Relaxed crystal structures

Mn3IrSi (P213), no spin, relaxed in PBE:
{"group": "P2_13", "cell": {"a": 6.235}, "sites": [["Mn", "12b", 0.1203, 0.1975, 0.4458], ["Ir", "4a", 0.6939, 0.6939, 0.6939], ["Si", "4a", 0.0494, 0.0494, 0.0494]]}

Cr6IrSi (Pm-3), relaxed in PBE:
{"group": "Pm-3", "cell": {"a": 4.585}, "sites": [["Ir", "1a", 0, 0, 0], ["Si", "1b", 0.5, 0.5, 0.5], ["Cr", "6f", 0.2632, 0, 0.5]]}

Ru3IrSi2 (P4/mmm), relaxed in PBE:
{"group": "P4/mmm", "cell": {"a": 2.869, "c": 9.599}, "sites": [["Ir", "1a", 0, 0, 0], ["Ru", "2h", 0.5, 0.5, 0.1966], ["Si", "2g", 0, 0, 0.3439], ["Ru", "1d", 0.5, 0.5, 0.5]]}

Ru5IrSi4 (P4/mmm), no spin, relaxed in PBE:
{"group": "P4/mmm", "cell": {"a": 2.895, "c": 15.469}, "sites": [["Ir", "1a", 0, 0, 0], ["Ru", "2h", 0.5, 0.5, 0.1214], ["Si", "2g", 0, 0, 0.2112], ["Ru", "2h", 0.5, 0.5, 0.3102], ["Si", "2g", 0, 0, 0.4037], ["Ru", "1d", 0.5, 0.5, 0.5]]}

Ru5IrSi4 (P4mm), no spin, relaxed in PBE:
{"group": "P4mm", "cell": {"a": 2.895, "c": 15.518}, "sites": [["Ru", "1a", 0, 0, 0], ["Ir", "1b", 0.5, 0.5, 0.1282], ["Si", "1a", 0, 0, 0.2185], ["Ru", "1b", 0.5, 0.5, 0.3165], ["Si", "1a", 0, 0, 0.4104], ["Ru", "1b", 0.5, 0.5, 0.5063], ["Si", "1a", 0, 0, 0.602], ["Ru", "1b", 0.5, 0.5, 0.6959], ["Si", "1a", 0, 0, 0.7934], ["Ru", "1b", 0.5, 0.5, 0.8848]]}

Cr5Ir2Si (Pmm2), relaxed in PBE:
{"group": "Pmm2", "cell": {"a": 4.544, "b": 4.633, "c": 4.762}, "sites": [["Ir", "1a", 0, 0, 0], ["Si", "1d", 0.5, 0.5, 0.5137], ["Cr", "2e", 0.2666, 0, 0.5101], ["Cr", "2h", 0.5, 0.2644, -0.0014], ["Ir", "1b", 0, 0.5, 0.2755], ["Cr", "1b", 0, 0.5, 0.7661]]}

Mo6IrSi (Pm-3), relaxed in PBE:
{"group": "Pm-3", "cell": {"a": 4.952}, "sites": [["Ir", "1a", 0, 0, 0], ["Si", "1b", 0.5, 0.5, 0.5], ["Mo", "6f", 0.2553, 0, 0.5]]}
